Relaxed point defects in ZrCaAg2O4 (P2/c)

Each is one defect in a periodic cell, named by the atoms that it adds and removes. Nearby atoms may have rearranged, and its site needn't be the most stable one. Unless it was free, the lattice is the bulk crystal's, which may come from another functional.

O in place of one Ag atom (Ag15Ca8O33Zr8, charge -3), loosely relaxed in r2SCAN:
64
Lattice="4.8159 -6.8446 5.5319 4.8159 6.8446 5.5319 -3.4764 0 11.0556" pbc="T T T"
O 0.112 0.71 3.408
Ag 1.936 -2.449 4.016
Ag 2.06 0.707 4.208
O 3.91 -2.413 4.494
O 3.92 4.53 4.505
O 4.039 0.717 4.872
O -0.758 -0.751 6.172
Ca 4.317 -2.566 6.804
Ag 1.217 -0.709 6.834
Ca 4.294 4.278 6.826
Zr 4.459 -5.964 6.865
Ag 1.269 2.315 6.85
Zr 4.89 0.891 7.01
O 3.129 -4.476 7.362
O 3.254 2.323 7.374
O 3.168 -0.687 7.538
O -1.73 0.755 8.941
O 4.77 -2.382 9.114
O 4.761 4.443 9.123
O 4.678 0.754 9.192
Ca 3.564 -4.276 9.638
Ag 6.757 -2.33 9.56
Zr 3.457 -0.845 9.59
Ca 3.419 2.58 9.626
Zr 3.504 6.009 9.636
Ag 0.197 0.745 9.66
Ag 0.215 -2.425 9.763
Ag 6.725 0.772 9.923
O 2.234 -2.439 10.134
O 2.216 4.51 10.143
O 2.125 0.692 10.354
O 8.822 0.731 10.363
O -2.584 -0.747 11.693
O 3.965 -0.725 11.705
O 4.069 -4.488 11.928
O 3.968 2.372 11.902
Zr 2.658 -5.959 12.331
Ag 5.949 -0.707 12.341
Ag 5.97 2.387 12.325
Ag -0.594 2.555 12.272
Ca 2.751 -2.592 12.392
Ag -0.612 -0.954 12.354
Zr 2.69 0.853 12.448
Ca 2.747 4.268 12.403
O 1.439 -4.422 12.808
O 1.385 2.422 12.786
O 1.351 -0.786 13.017
O 7.899 -0.671 13.089
O 3.009 0.717 14.443
O 3.067 -2.419 14.665
O 3.066 4.461 14.682
Ca 1.73 -4.258 15.106
Zr 1.786 -0.844 15.136
Ca 1.697 2.576 15.092
Zr 1.795 5.994 15.125
Ag 5.023 -2.415 15.265
O 7.14 0.735 15.855
O 2.226 -0.938 17.131
O 2.189 2.66 17.241
O 2.213 -4.422 17.405
Ag 4.246 2.766 17.762
Ag 4.26 -1.066 17.887
O 6.269 -0.746 18.575
O 3.286 0.85 18.723

O in place of one Ag atom (Ag15Ca8O33Zr8, charge -2, atomic moments summing to 0.9 μB), loosely relaxed in r2SCAN:
64
Lattice="4.8159 -6.8446 5.5319 4.8159 6.8446 5.5319 -3.4764 0 11.0556" pbc="T T T"
O 0.102 0.71 3.406
Ag 1.942 -2.416 4.046
Ag 2.044 0.712 4.212
O 3.922 -2.389 4.514
O 3.921 4.516 4.517
O 4.022 0.723 4.887
O -0.769 -0.753 6.175
Ca 4.329 -2.563 6.815
Ag 1.204 -0.714 6.839
Ag 1.259 2.317 6.846
Ca 4.317 4.287 6.827
Zr 4.466 -5.966 6.873
Zr 4.806 0.908 6.985
O 3.129 -4.479 7.346
O 3.256 2.32 7.356
O 3.159 -0.678 7.539
O -1.737 0.752 8.941
O 4.77 -2.39 9.124
O 4.733 0.726 9.135
O 4.772 4.443 9.12
Ca 3.546 -4.287 9.636
Ag 6.755 -2.37 9.583
Zr 3.444 -0.87 9.592
Ag 0.206 0.748 9.646
Ca 3.445 2.576 9.626
Zr 3.497 6.005 9.635
Ag 0.217 -2.414 9.74
Ag 6.715 0.712 9.908
O 2.224 -2.44 10.143
O 2.224 4.49 10.138
O 2.15 0.691 10.333
O 8.793 0.716 10.358
O -2.571 -0.744 11.693
O 3.973 -0.728 11.693
O 4.059 -4.492 11.932
O 3.977 2.36 11.894
Zr 2.659 -5.968 12.326
Ag 5.973 2.384 12.323
Ag -0.596 2.536 12.26
Ca 2.769 -2.596 12.41
Ag -0.603 -0.904 12.352
Ag 5.948 -0.723 12.355
Zr 2.691 0.851 12.445
Ca 2.748 4.261 12.401
O 1.417 -4.421 12.792
O 1.383 2.415 12.774
O 1.351 -0.794 13.025
O 7.901 -0.682 13.082
O 3.001 0.723 14.44
O 3.067 -2.409 14.693
O 3.069 4.451 14.69
Ca 1.718 -4.258 15.103
Zr 1.796 -0.835 15.143
Ca 1.681 2.573 15.073
Zr 1.795 5.988 15.126
Ag 5.031 -2.427 15.267
O 7.129 0.724 15.857
O 2.234 -0.868 17.182
O 2.22 2.62 17.241
O 2.21 -4.424 17.395
Ag 4.252 2.708 17.703
Ag 4.248 -1.023 17.921
O 6.254 -0.751 18.581
O 3.338 1.035 18.775

O in place of one Ca atom (Ag16Ca7O33Zr8, charge -2), loosely relaxed in r2SCAN:
64
Lattice="4.8159 -6.8446 5.5319 4.8159 6.8446 5.5319 -3.4764 0 11.0556" pbc="T T T"
O -0.022 0.717 3.454
Ag 1.934 -2.401 4.074
Ag 1.949 0.748 4.127
O 3.916 0.747 4.802
O -0.935 -0.729 6.186
Ag 1.125 2.442 6.848
Zr 4.385 -5.953 6.886
Ag 0.992 -0.649 6.912
Zr 4.354 0.812 6.883
Ca 4.462 4.254 6.921
O 2.928 -4.723 7.348
O 3.122 2.448 7.338
O 2.877 -0.437 7.633
O 4.48 -2.388 8.502
O 4.834 0.688 8.979
O -1.737 0.761 8.957
O 4.759 4.449 9.222
Ca 3.439 -4.23 9.518
Zr 3.475 -0.883 9.594
Ag 6.793 0.709 9.649
Ca 3.478 2.563 9.619
Zr 3.464 5.974 9.628
Ag 0.238 -2.38 9.653
Ag 0.218 0.786 9.651
O 4.904 -2.458 9.946
Ag 6.92 -2.439 10.029
O 2.19 4.446 10.13
O 2.193 -2.374 10.187
O 2.177 0.723 10.328
O 8.755 0.685 10.322
O -2.575 -0.767 11.725
O 3.936 -0.654 11.743
O 3.934 -4.48 11.918
O 3.857 2.43 11.889
Zr 2.622 -5.933 12.413
Ca 2.697 -2.563 12.429
Ag -0.622 -0.763 12.437
Ag 5.908 -0.753 12.435
Zr 2.612 0.871 12.41
Ag -0.608 2.345 12.396
Ag 5.819 2.329 12.389
Ca 2.589 4.276 12.406
O 1.358 -4.42 12.916
O 1.348 2.414 12.948
O 7.892 -0.811 13.105
O 1.347 -0.711 13.089
O 3.087 0.722 14.465
O 3.059 -2.403 14.716
O 3.093 4.464 14.655
Ag 5.031 -2.416 15.187
Zr 1.748 -0.9 15.228
Ag 5.037 0.74 15.157
Ca 1.85 2.56 15.213
Zr 1.834 5.996 15.196
Ca 1.703 -4.208 15.27
O 0.431 -2.344 15.452
O 0.619 4.43 15.68
O 6.987 0.742 15.864
O 2.292 -0.557 17.186
O 2.276 -4.639 17.42
O 2.201 2.38 17.496
Ag 4.199 -0.669 17.925
Ag 4.179 2.436 17.988
O 6.139 -0.707 18.657

O in place of one Ca atom (Ag16Ca7O33Zr8, charge -4), loosely relaxed in r2SCAN:
64
Lattice="4.8159 -6.8446 5.5319 4.8159 6.8446 5.5319 -3.4764 0 11.0556" pbc="T T T"
O 0.022 0.685 3.417
Ag 1.944 -2.414 3.99
Ag 1.967 0.737 4.102
O 3.917 0.731 4.76
O -0.924 -0.748 6.158
Ag 1.118 2.364 6.846
Zr 4.342 -5.949 6.861
Ag 1.012 -0.668 6.943
Zr 4.317 0.755 6.865
Ca 4.364 4.233 6.859
O 3.125 2.402 7.33
O 2.956 -4.683 7.398
O 2.919 -0.483 7.655
O 4.826 -2.331 8.489
O -1.825 0.724 8.907
O 4.879 0.722 8.93
O 4.761 4.428 9.158
Ca 3.786 -4.128 9.542
Ag 0.321 -2.348 9.586
Zr 3.856 -1.104 9.578
Ag 6.808 0.707 9.62
Ag 0.138 0.821 9.58
Ca 3.487 2.521 9.603
Zr 3.486 5.97 9.619
Ag 6.744 -2.539 10.086
O 2.29 -2.389 10.081
O 2.213 4.44 10.117
O 8.745 0.696 10.303
O 2.045 0.88 10.312
O 4.848 -2.533 10.98
O -2.616 -0.807 11.702
O 3.922 -0.394 11.715
O 3.856 2.463 11.892
O 3.915 -4.707 11.997
Zr 2.482 -5.968 12.338
Ca 2.943 -2.563 12.318
Zr 2.495 0.908 12.297
Ag -0.64 -0.801 12.377
Ag 5.899 -0.728 12.404
Ag -0.634 2.379 12.378
Ag 5.821 2.356 12.446
Ca 2.638 4.282 12.406
O 1.332 -4.371 12.853
O 1.338 -0.733 13.023
O 1.309 2.512 12.961
O 7.896 -0.792 13.098
O 3.039 0.741 14.423
O 3.088 -2.407 14.659
O 3.122 4.47 14.686
Zr 1.769 -0.895 15.146
Ag 5.017 0.741 15.058
Ca 1.72 -4.214 15.197
Ag 5.054 -2.428 15.172
Ca 1.83 2.562 15.195
Zr 1.794 5.952 15.178
O 0.442 -2.349 15.381
O 0.528 4.432 15.589
O 6.968 0.706 15.79
O 2.298 -0.544 17.101
O 2.269 -4.685 17.352
O 2.169 2.389 17.464
Ag 4.167 -0.73 17.884
Ag 4.146 2.459 17.944
O 6.093 -0.777 18.628

O in place of one Ca atom (Ag16Ca7O33Zr8, charge -1, atomic moments summing to 0.9 μB), loosely relaxed in r2SCAN:
64
Lattice="4.8159 -6.8446 5.5319 4.8159 6.8446 5.5319 -3.4764 0 11.0556" pbc="T T T"
O -0.019 0.712 3.452
Ag 1.935 -2.379 4.046
Ag 1.947 0.735 4.126
O 3.909 0.742 4.802
O -0.928 -0.727 6.185
Ag 1.131 2.412 6.844
Zr 4.394 -5.957 6.889
Ag 0.988 -0.622 6.924
Zr 4.364 0.803 6.881
Ca 4.465 4.256 6.923
O 2.933 -4.705 7.335
O 3.121 2.444 7.326
O 2.873 -0.437 7.637
O 4.506 -2.392 8.511
O 4.84 0.679 8.977
O -1.736 0.759 8.96
O 4.758 4.45 9.225
Ca 3.432 -4.243 9.523
Zr 3.465 -0.876 9.595
Ag 6.797 0.708 9.647
Ca 3.474 2.562 9.616
Zr 3.463 5.976 9.634
Ag 0.231 -2.357 9.665
Ag 0.218 0.784 9.658
O 4.891 -2.461 9.956
Ag 6.894 -2.392 10.088
O 2.187 4.445 10.126
O 2.19 -2.376 10.18
O 2.179 0.717 10.331
O 8.752 0.686 10.328
O -2.576 -0.761 11.725
O 3.947 -0.653 11.746
O 3.943 -4.48 11.923
O 3.873 2.427 11.891
Zr 2.623 -5.936 12.415
Ca 2.689 -2.563 12.429
Ag -0.623 -0.755 12.436
Ag 5.909 -0.736 12.44
Zr 2.616 0.871 12.416
Ag -0.599 2.311 12.382
Ag 5.834 2.262 12.355
Ca 2.599 4.278 12.408
O 1.355 -4.424 12.909
O 1.35 2.416 12.935
O 7.883 -0.804 13.103
O 1.346 -0.706 13.084
O 3.086 0.726 14.466
O 3.063 -2.398 14.719
O 3.089 4.461 14.67
Ag 5.031 -2.393 15.185
Zr 1.748 -0.896 15.227
Ag 5.034 0.742 15.159
Ca 1.833 2.559 15.213
Zr 1.827 5.997 15.19
Ca 1.706 -4.207 15.268
O 0.426 -2.344 15.42
O 0.594 4.436 15.68
O 6.983 0.741 15.865
O 2.295 -0.561 17.185
O 2.28 -4.632 17.429
O 2.202 2.379 17.503
Ag 4.204 -0.666 17.918
Ag 4.177 2.412 17.991
O 6.14 -0.707 18.656

O in place of one Ca atom (Ag16Ca7O33Zr8, charge -3, atomic moments summing to 0.9 μB), loosely relaxed in r2SCAN:
64
Lattice="4.8159 -6.8446 5.5319 4.8159 6.8446 5.5319 -3.4764 0 11.0556" pbc="T T T"
O 0.007 0.704 3.42
Ag 1.941 -2.415 3.999
Ag 1.962 0.741 4.104
O 3.914 0.727 4.782
O -0.898 -0.735 6.162
Ag 1.124 2.363 6.845
Zr 4.345 -5.951 6.861
Ag 1.046 -0.701 6.931
Zr 4.346 0.761 6.877
Ca 4.369 4.233 6.858
O 3.118 2.391 7.325
O 2.942 -4.685 7.382
O 2.96 -0.54 7.653
O 4.781 -2.32 8.51
O -1.766 0.727 8.924
O 4.861 0.726 8.964
O 4.759 4.435 9.161
Ca 3.648 -4.159 9.532
Ag 0.275 -2.372 9.608
Ag 0.215 0.749 9.587
Ag 6.807 0.723 9.626
Ca 3.48 2.542 9.603
Zr 3.49 5.977 9.618
Zr 3.695 -0.981 9.652
Ag 6.777 -2.515 9.833
O 2.238 -2.371 10.107
O 2.209 4.451 10.123
O 2.164 0.733 10.291
O 8.753 0.699 10.298
O 4.855 -2.453 10.67
O -2.618 -0.799 11.703
O 3.914 -0.492 11.8
O 3.847 2.438 11.883
O 3.935 -4.607 11.97
Ca 2.859 -2.567 12.349
Zr 2.51 0.9 12.341
Zr 2.551 -5.958 12.363
Ag -0.649 -0.799 12.393
Ag 5.898 -0.739 12.432
Ag 5.813 2.349 12.425
Ag -0.638 2.372 12.387
Ca 2.637 4.283 12.404
O 1.356 -4.388 12.865
O 1.31 2.489 12.943
O 1.327 -0.729 13.041
O 7.889 -0.8 13.092
O 3.046 0.739 14.43
O 3.083 -2.4 14.666
O 3.102 4.457 14.675
Ag 5.024 0.754 15.088
Ca 1.728 -4.213 15.214
Ag 5.051 -2.402 15.17
Zr 1.758 -0.9 15.169
Ca 1.82 2.561 15.198
Zr 1.803 5.965 15.176
O 0.439 -2.353 15.397
O 0.535 4.437 15.589
O 6.986 0.731 15.814
O 2.302 -0.564 17.13
O 2.26 -4.664 17.379
O 2.181 2.379 17.475
Ag 4.19 -0.708 17.888
Ag 4.166 2.452 17.951
O 6.122 -0.746 18.626

O in place of one Zr atom (Ag16Ca8O33Zr7, charge -2), loosely relaxed in r2SCAN:
64
Lattice="4.8159 -6.8446 5.5319 4.8159 6.8446 5.5319 -3.4764 0 11.0556" pbc="T T T"
O 0.077 0.607 3.945
Ag 1.961 -2.415 4.18
Ag 2.035 0.721 4.293
O 3.957 -2.332 4.646
O 3.964 4.413 4.61
O 4.02 0.747 4.834
O -0.917 -0.773 6.307
O 5.484 -4.366 6.501
Ca 4.383 -2.388 6.907
Ag 1.059 -0.714 6.917
Zr 4.388 0.966 6.914
Ag 1.102 2.446 6.924
Ca 4.38 4.426 6.909
O 4.345 -5.209 6.955
O 3.21 -4.308 7.338
O 3.096 2.441 7.374
O 3.038 -0.664 7.582
O 4.757 0.74 8.991
O -1.734 0.77 8.984
O 4.813 -2.336 9.17
O 4.805 4.403 9.205
Ag 6.74 0.734 9.545
Ag 0.234 -2.44 9.646
Ag 6.812 -2.417 9.622
Ag 0.22 0.738 9.647
Zr 3.525 5.993 9.631
Ca 3.702 -4.348 9.656
Zr 3.458 -0.882 9.669
Ca 3.472 2.604 9.666
O 2.239 -2.444 10.118
O 2.206 4.403 10.225
O 2.17 0.714 10.364
O -2.395 -0.928 11.589
O 3.915 -0.751 11.722
O 3.969 2.317 11.95
O 3.94 -4.448 11.966
Ag 6.047 2.218 12.169
Zr 2.648 -6.009 12.435
Ca 2.649 -2.622 12.436
Ag -0.558 -0.851 12.398
Zr 2.632 0.87 12.436
Ca 2.618 4.239 12.434
Ag 5.841 -0.836 12.485
Ag -0.815 2.182 12.763
O 1.357 -4.444 12.903
O 1.282 2.304 12.93
O 1.368 -0.755 13.15
O 7.682 -0.927 13.289
O 3.121 0.711 14.504
O 3.083 4.409 14.636
O 3.05 -2.448 14.761
Ca 1.599 -4.342 15.209
Ag 5.057 -2.432 15.215
Zr 1.834 -0.88 15.204
Ag 5.079 0.739 15.21
Ca 1.826 2.609 15.208
Zr 1.766 6.002 15.247
O 7.03 0.771 15.888
O 2.252 -0.67 17.289
O 2.2 2.439 17.499
Ag 4.194 2.452 17.948
Ag 4.222 -0.702 17.971
O 6.195 -0.754 18.571
O 5.225 0.625 20.951

O in place of one Zr atom (Ag16Ca8O33Zr7, charge -4), loosely relaxed in r2SCAN:
64
Lattice="4.8159 -6.8446 5.5319 4.8159 6.8446 5.5319 -3.4764 0 11.0556" pbc="T T T"
O 0.024 0.594 3.853
Ag 1.932 -2.453 4.141
Ag 1.977 0.696 4.296
O 3.922 -2.371 4.583
O 3.951 4.35 4.622
O 3.972 0.714 4.841
O -0.916 -0.8 6.292
O 5.197 -4.629 6.509
Ca 4.26 -2.617 6.908
Ag 1.054 -0.882 6.935
Zr 4.369 0.874 6.924
Ag 1.084 2.383 6.874
Ca 4.355 4.351 6.914
O 3.069 2.389 7.353
O 3.023 -0.674 7.603
O 2.651 -3.797 7.741
O -1.738 0.693 8.992
O 4.741 0.714 9.004
O 4.799 -2.365 9.221
O 4.769 4.357 9.2
Ag 6.735 0.686 9.519
Ca 3.591 -4.37 9.597
Ag 0.232 -2.495 9.633
Ca 3.42 2.553 9.639
Zr 3.516 5.965 9.623
Ag 6.788 -2.447 9.671
Zr 3.43 -0.947 9.655
Ag 0.203 0.676 9.677
O 2.197 4.371 10.242
O 2.188 -2.396 10.266
O 2.147 0.673 10.382
O -2.4 -1.056 11.596
O 3.926 -0.778 11.732
O 3.859 2.281 11.859
O 3.911 -4.501 11.971
Ag -0.381 2.779 12.349
Zr 2.628 -6.05 12.448
Ag -0.574 -0.914 12.417
Ca 2.659 4.202 12.446
Ca 2.635 -2.66 12.459
Ag 5.841 -0.871 12.477
Zr 2.651 0.786 12.453
Ag 5.715 2.659 12.543
O 1.346 -4.499 12.934
O 1.421 2.287 13.03
O 1.34 -0.773 13.168
O 7.671 -1.002 13.288
O 3.11 0.668 14.53
O 3.066 4.356 14.648
O 3.081 -2.39 14.66
Ag 5.045 -2.446 15.247
Zr 1.814 -0.94 15.249
Ag 5.068 0.718 15.201
Ca 1.642 -4.396 15.303
Ca 1.836 2.55 15.256
Zr 1.749 5.949 15.268
O 6.997 0.695 15.919
O 2.672 -3.541 17.133
O 2.216 -0.68 17.303
O 2.185 2.385 17.539
Ag 4.196 -0.834 17.98
Ag 4.175 2.396 18.009
O 6.187 -0.813 18.586
O 5.21 0.553 20.985

O in place of one Zr atom (Ag16Ca8O33Zr7, charge -1, atomic moments summing to 0.9 μB), loosely relaxed in r2SCAN:
64
Lattice="4.8159 -6.8446 5.5319 4.8159 6.8446 5.5319 -3.4764 0 11.0556" pbc="T T T"
O 0.069 0.651 3.84
Ag 1.959 -2.398 4.191
Ag 2.006 0.706 4.303
O 3.955 4.431 4.609
O 3.954 -2.341 4.656
O 3.991 0.743 4.838
O -0.903 -0.75 6.282
O 5.494 -4.423 6.526
O 4.374 -5.271 6.927
Ca 4.385 -2.394 6.913
Ag 1.064 -0.705 6.917
Zr 4.384 0.968 6.914
Ag 1.101 2.445 6.92
Ca 4.382 4.423 6.912
O 3.25 -4.402 7.296
O 3.091 2.443 7.377
O 3.042 -0.672 7.584
O 4.772 0.738 8.988
O -1.734 0.773 8.987
O 4.809 -2.342 9.168
O 4.808 4.427 9.217
Ag 6.757 0.711 9.522
Ag 6.805 -2.401 9.628
Ag 0.225 0.738 9.644
Zr 3.508 5.998 9.628
Ca 3.659 -4.323 9.675
Ag 0.227 -2.428 9.662
Zr 3.455 -0.873 9.672
Ca 3.474 2.609 9.668
O 2.234 -2.437 10.117
O 2.204 4.419 10.221
O 2.175 0.72 10.365
O -2.396 -0.92 11.597
O 3.919 -0.75 11.726
O 3.939 -4.446 11.964
O 3.985 2.317 11.951
Ag 6.071 2.147 12.097
Zr 2.645 -6.004 12.44
Ca 2.644 -2.609 12.44
Ag -0.555 -0.856 12.392
Zr 2.642 0.872 12.442
Ca 2.632 4.248 12.436
Ag 5.833 -0.859 12.496
Ag -0.798 2.146 12.789
O 1.354 -4.442 12.908
O 1.293 2.313 12.928
O 1.363 -0.747 13.15
O 7.676 -0.92 13.284
O 3.114 0.714 14.514
O 3.078 4.418 14.645
O 3.049 -2.44 14.767
Ca 1.623 -4.325 15.199
Ag 5.057 -2.415 15.208
Zr 1.824 -0.873 15.203
Ag 5.066 0.745 15.229
Ca 1.816 2.611 15.21
Zr 1.78 5.997 15.25
O 7.025 0.776 15.891
O 2.244 -0.673 17.289
O 2.199 2.44 17.5
Ag 4.192 2.451 17.947
Ag 4.218 -0.698 17.965
O 6.187 -0.744 18.589
O 5.222 0.654 21.025

O in place of one Zr atom (Ag16Ca8O33Zr7, charge -3, atomic moments summing to 0.9 μB), loosely relaxed in r2SCAN:
64
Lattice="4.8159 -6.8446 5.5319 4.8159 6.8446 5.5319 -3.4764 0 11.0556" pbc="T T T"
O 0.041 0.586 3.855
Ag 1.922 -2.427 4.14
Ag 1.994 0.697 4.289
O 3.911 -2.354 4.598
O 3.959 4.358 4.615
O 3.987 0.721 4.841
O -0.909 -0.781 6.296
O 5.043 -4.742 6.572
Ca 4.239 -2.517 6.9
Ag 1.051 -0.774 6.932
Zr 4.369 0.903 6.92
Ag 1.087 2.402 6.896
Ca 4.363 4.37 6.913
O 3.074 2.4 7.361
O 2.802 -3.987 7.61
O 3.014 -0.673 7.609
O -1.754 0.727 9.001
O 4.734 0.725 9.004
O 4.806 -2.347 9.182
O 4.76 4.366 9.208
Ag 6.723 0.688 9.525
Ca 3.661 -4.368 9.625
Ag 0.248 -2.484 9.637
Ag 6.801 -2.433 9.64
Ca 3.414 2.569 9.65
Zr 3.503 5.976 9.621
Zr 3.455 -0.916 9.674
Ag 0.191 0.705 9.684
O 2.222 -2.434 10.19
O 2.181 4.382 10.252
O 2.142 0.679 10.389
O -2.399 -1.011 11.596
O 3.92 -0.782 11.737
O 3.905 2.288 11.889
O 3.918 -4.485 11.977
Zr 2.632 -6.041 12.448
Ag -0.57 -0.89 12.413
Ag -0.448 2.709 12.44
Ca 2.681 4.22 12.449
Ca 2.629 -2.654 12.452
Ag 5.837 -0.877 12.485
Zr 2.652 0.802 12.453
Ag 5.819 2.511 12.47
O 1.341 -4.485 12.923
O 1.425 2.314 13.008
O 1.348 -0.765 13.162
O 7.668 -0.995 13.286
O 3.116 0.669 14.527
O 3.051 -2.436 14.708
O 3.093 4.371 14.654
Zr 1.816 -0.927 15.236
Ag 5.071 0.717 15.214
Ca 1.554 -4.386 15.253
Ag 5.025 -2.465 15.276
Ca 1.847 2.566 15.252
Zr 1.756 5.954 15.261
O 7.008 0.724 15.913
O 2.543 -3.756 17.225
O 2.214 -0.706 17.304
O 2.188 2.391 17.532
Ag 4.201 -0.818 17.98
Ag 4.176 2.4 17.99
O 6.192 -0.805 18.58
O 5.198 0.55 20.972

Ag in place of one O atom (Ag17Ca8O31Zr8, charge +1), loosely relaxed in r2SCAN:
64
Lattice="4.8159 -6.8446 5.5319 4.8159 6.8446 5.5319 -3.4764 0 11.0556" pbc="T T T"
O -0.027 0.739 3.442
Ag 1.963 -2.343 4.124
Ag 1.956 0.869 4.129
O 3.94 -2.378 4.644
O 3.932 0.757 4.838
O -0.856 -0.722 6.214
O 5.646 2.398 6.485
Zr 4.371 -5.985 6.886
Ca 4.425 -2.595 6.871
Ag 1.115 -0.838 6.904
Zr 4.386 0.875 6.896
Ca 4.264 4.263 6.872
Ag 1.065 2.27 6.967
O 3.101 -4.414 7.356
O 3.053 2.328 7.433
O 3.101 -0.803 7.609
Ag 7.109 -2.608 8.784
O 4.766 0.695 9.005
O -1.756 0.76 8.973
O 4.8 4.48 9.146
Ag 0.326 -2.358 9.541
Ca 3.331 -4.383 9.623
Zr 3.31 -0.651 9.673
Ag 6.75 0.359 9.695
Ag 0.176 0.826 9.666
Ca 3.572 2.636 9.687
Zr 3.521 5.969 9.67
O 2.332 -2.384 10.076
O 2.212 4.461 10.124
O 8.733 0.679 10.363
O 2.129 0.823 10.368
Ag 5.433 -2.501 10.674
O 3.881 -0.665 11.74
O -2.624 -0.74 11.772
O 3.908 -4.444 11.914
O 3.918 2.416 11.977
Ag -0.633 2.329 12.344
Ca 2.594 -2.568 12.415
Ag 5.916 2.497 12.434
Ca 2.594 4.292 12.422
Zr 2.642 -5.981 12.453
Ag -0.673 -0.742 12.473
Zr 2.629 0.929 12.507
Ag 5.831 -0.525 12.582
O 1.34 -4.453 12.869
O 1.325 2.415 12.951
O 1.307 -0.692 13.109
O 7.835 -0.684 13.138
O 3.078 0.731 14.526
O 3.027 -2.375 14.694
O 3.141 4.499 14.672
Ca 1.697 -4.271 15.156
Ag 5.031 -2.411 15.164
Zr 1.729 -0.871 15.182
Ag 5.023 0.714 15.234
Ca 1.865 2.614 15.247
Zr 1.786 5.951 15.225
O 0.584 4.428 15.665
O 6.974 0.681 15.911
O 2.209 -0.714 17.247
O 2.19 -4.487 17.415
Ag 4.192 -0.668 17.887
Ag 4.164 2.418 17.975
O 6.128 -0.701 18.651

Ag in place of one O atom (Ag17Ca8O31Zr8, charge +3), relaxed in r2SCAN:
64
Lattice="4.8159 -6.8446 5.5319 4.8159 6.8446 5.5319 -3.4764 0 11.0556" pbc="T T T"
O -0.05 0.717 3.468
Ag 1.928 -2.359 4.163
Ag 1.928 0.753 4.167
O 3.904 -2.383 4.606
O 3.911 4.437 4.722
O 3.908 0.732 4.864
O -0.907 -0.732 6.25
Ca 4.25 -2.598 6.789
Zr 4.321 -5.991 6.928
Ag 1.063 -0.824 6.92
Zr 4.361 0.843 6.906
Ag 1.083 2.278 6.973
Ca 4.478 4.248 7.002
O 3.056 -4.437 7.423
O 3.073 2.354 7.444
O 3.044 -0.785 7.626
O 4.768 0.582 9.041
O -1.815 0.735 9.018
O 4.771 4.479 9.243
Ag 0.3 -2.403 9.613
Ca 3.348 -4.411 9.692
Zr 3.176 -0.603 9.707
Ag 6.729 0.543 9.72
Ag 0.116 0.831 9.685
Ca 3.545 2.638 9.73
Zr 3.449 5.95 9.705
O 2.374 -2.404 10.082
O 2.177 4.441 10.184
O 8.686 0.673 10.393
O 2.053 0.877 10.394
Ag 6.595 -2.442 10.946
O 3.892 -0.63 11.687
O -2.617 -0.717 11.787
O 3.95 -4.499 11.935
O 3.884 2.413 12.02
Ag -0.685 2.189 12.277
Ca 2.712 -2.572 12.44
Zr 2.617 -5.985 12.469
Ag -0.649 -0.789 12.468
Zr 2.601 0.928 12.54
Ag 5.872 2.485 12.497
Ca 2.583 4.281 12.469
Ag 5.781 -0.509 12.609
O 1.372 -4.419 12.871
O 1.251 2.392 12.982
O 1.327 -0.727 13.109
O 7.803 -0.733 13.146
O 3.049 0.735 14.552
O 3.022 -2.389 14.732
O 3.065 4.477 14.772
Ca 1.673 -4.264 15.174
Ag 5.003 -2.421 15.24
Zr 1.725 -0.891 15.188
Ag 5.003 0.747 15.235
Ca 1.817 2.576 15.295
Zr 1.78 5.988 15.257
O 6.942 0.688 15.939
O 2.168 -0.768 17.286
O 2.124 -4.461 17.474
O 2.2 2.336 17.572
Ag 4.172 -0.527 17.811
Ag 4.197 2.434 17.98
O 6.074 -0.712 18.698
Ag 4.101 -2.624 19.455

Ag in place of one O atom (Ag17Ca8O31Zr8, charge -1), loosely relaxed in r2SCAN:
64
Lattice="4.8159 -6.8446 5.5319 4.8159 6.8446 5.5319 -3.4764 0 11.0556" pbc="T T T"
O -0.135 0.708 3.412
Ag 1.885 1.726 3.924
Ag 1.922 -2.355 4.27
O 3.909 -2.376 4.729
O 4.108 4.478 4.731
O 3.915 0.691 4.876
O -0.824 -0.7 6.225
Ag 1.088 2.328 6.839
Zr 4.296 -5.993 6.874
Ca 4.575 -2.628 6.934
Zr 4.342 0.862 6.9
Ca 4.386 4.255 6.938
Ag 1.157 -0.861 6.952
O 3.097 -4.376 7.373
O 3.052 2.382 7.388
O 3.167 -0.86 7.649
O -1.75 0.8 8.991
O 4.695 0.816 8.998
O 4.778 4.461 9.233
Ca 3.291 -4.377 9.636
Ag 0.328 -2.345 9.569
Zr 3.435 -0.655 9.739
Ag 0.188 0.843 9.701
Ca 3.456 2.64 9.677
Zr 3.5 5.988 9.653
Ag 6.654 -0.117 9.774
O 2.332 -2.36 10.095
O 2.157 4.489 10.17
Ag 5.598 -2.604 10.327
O 8.677 0.631 10.328
O 2.141 0.813 10.4
O -2.604 -0.702 11.803
O 3.903 -4.445 11.906
O 3.791 -0.648 11.853
O 3.94 2.42 11.956
Ag -0.636 2.268 12.193
Ca 2.625 -2.551 12.439
Ag 5.929 2.474 12.401
Ca 2.654 4.298 12.444
Zr 2.68 -5.98 12.468
Ag 5.836 -0.756 12.473
Ag -0.676 -0.681 12.52
Zr 2.633 0.941 12.533
O 1.341 -4.452 12.832
O 1.375 2.452 12.917
O 7.83 -0.79 13.131
O 1.281 -0.693 13.156
O 3.048 0.74 14.571
O 2.975 -2.408 14.73
O 3.138 4.481 14.702
Ca 1.575 -4.28 15.132
Ag 4.967 -2.432 15.246
Zr 1.67 -0.857 15.228
Ag 5.006 0.691 15.231
Ca 1.751 2.59 15.24
Zr 1.799 5.973 15.259
O 6.949 0.675 15.939
O 2.102 -4.573 17.301
O 2.246 -0.708 17.279
O 2.18 2.363 17.518
Ag 4.241 -0.612 17.852
Ag 4.175 2.405 17.899
O 6.165 -0.701 18.671
Ag 4.001 -2.666 19.618
